Relaxed structures: Al0.9375Ga0.0625As0.625P0.375/GaAs on GaAs(001)

Each layer is strained to the substrate's lattice, and an alloy is one quasirandom cell.

A superlattice of the two layers (Al23As39Ga25P9), relaxed in r2SCAN:
96
Lattice="7.9917 0 0 0 7.9917 0 0 0 33.5202" pbc="T T T"
Al 3.996 7.99 0.642
Al 0 0.01 0.657
Al 0 3.985 0.732
Al 3.996 3.995 0.718
As 2.005 0.007 2.057
As 5.987 0.007 2.057
P 2.005 3.987 2.055
P 5.987 3.987 2.056
Al 2.037 2.042 3.439
Al 5.955 2.042 3.44
Al 2 5.948 3.409
Al 5.991 5.948 3.409
As 0.001 2.01 4.819
P 3.995 2.012 4.804
As 0 5.981 4.821
As 3.996 5.982 4.823
Al 7.991 0.001 6.225
Al 3.996 0.052 6.175
Al 3.996 3.946 6.193
Al 7.99 3.994 6.244
As 2.014 0.02 7.622
As 5.977 0.016 7.624
As 2.014 3.976 7.624
As 5.977 3.98 7.626
Ga 2.049 5.989 9.017
Al 5.944 5.989 9.017
Al 2.001 2.004 9.068
Al 5.991 2.004 9.063
P 0 2.014 10.383
P 3.997 2.012 10.385
P 3.999 5.98 10.388
As 7.991 5.981 10.388
Al 3.995 0.002 11.672
Al 0.002 0.052 11.719
Al 3.995 3.993 11.736
Al 0.002 3.947 11.782
As 2.015 0.016 13.101
As 5.978 0.015 13.1
P 2.015 3.978 13.088
P 5.979 3.979 13.087
Al 2 5.945 14.432
Al 5.992 5.945 14.432
Al 2.056 2.046 14.488
Al 5.937 2.045 14.486
As 0 2.015 15.835
As 0 5.976 15.839
As 3.996 5.978 15.841
P 3.997 2.017 15.862
Ga 0 0.004 17.236
Ga 3.996 0.038 17.21
Ga 3.996 3.96 17.242
Ga 0 3.991 17.27
As 2.004 0.008 18.642
As 5.987 0.008 18.642
As 2.005 3.989 18.665
As 5.987 3.989 18.665
Ga 1.998 1.994 20.073
Ga 5.993 1.994 20.073
Ga 2.007 5.999 20.059
Ga 5.985 5.999 20.06
As 0 1.995 21.483
As 3.996 1.995 21.485
As 0 5.997 21.467
As 3.996 5.998 21.482
Ga 3.996 0 22.897
Ga 0 3.999 22.887
Ga 3.996 3.997 22.893
Ga 0 7.989 22.891
As 1.996 3.997 24.307
As 5.995 3.997 24.307
As 1.996 7.991 24.307
As 5.995 7.991 24.307
Ga 1.997 1.997 25.721
Ga 5.994 1.997 25.721
Ga 1.997 5.995 25.722
Ga 5.994 5.995 25.722
As 0 1.994 27.136
As 3.996 1.994 27.137
As 0 5.997 27.136
As 3.996 5.997 27.136
Ga 0 3.995 28.541
Ga 3.996 3.997 28.544
Ga 0 -0.001 28.558
Ga 3.996 7.99 28.56
As 1.996 3.996 29.952
As 5.995 3.996 29.952
As 1.996 7.989 29.975
As 5.995 7.989 29.975
Ga 1.998 2.008 31.374
Ga 5.993 2.008 31.373
Ga 1.992 5.981 31.382
Ga 5.999 5.981 31.381
As 0 2.018 32.792
As 3.996 2.017 32.791
As 0 5.974 32.812
As 3.996 5.972 32.792
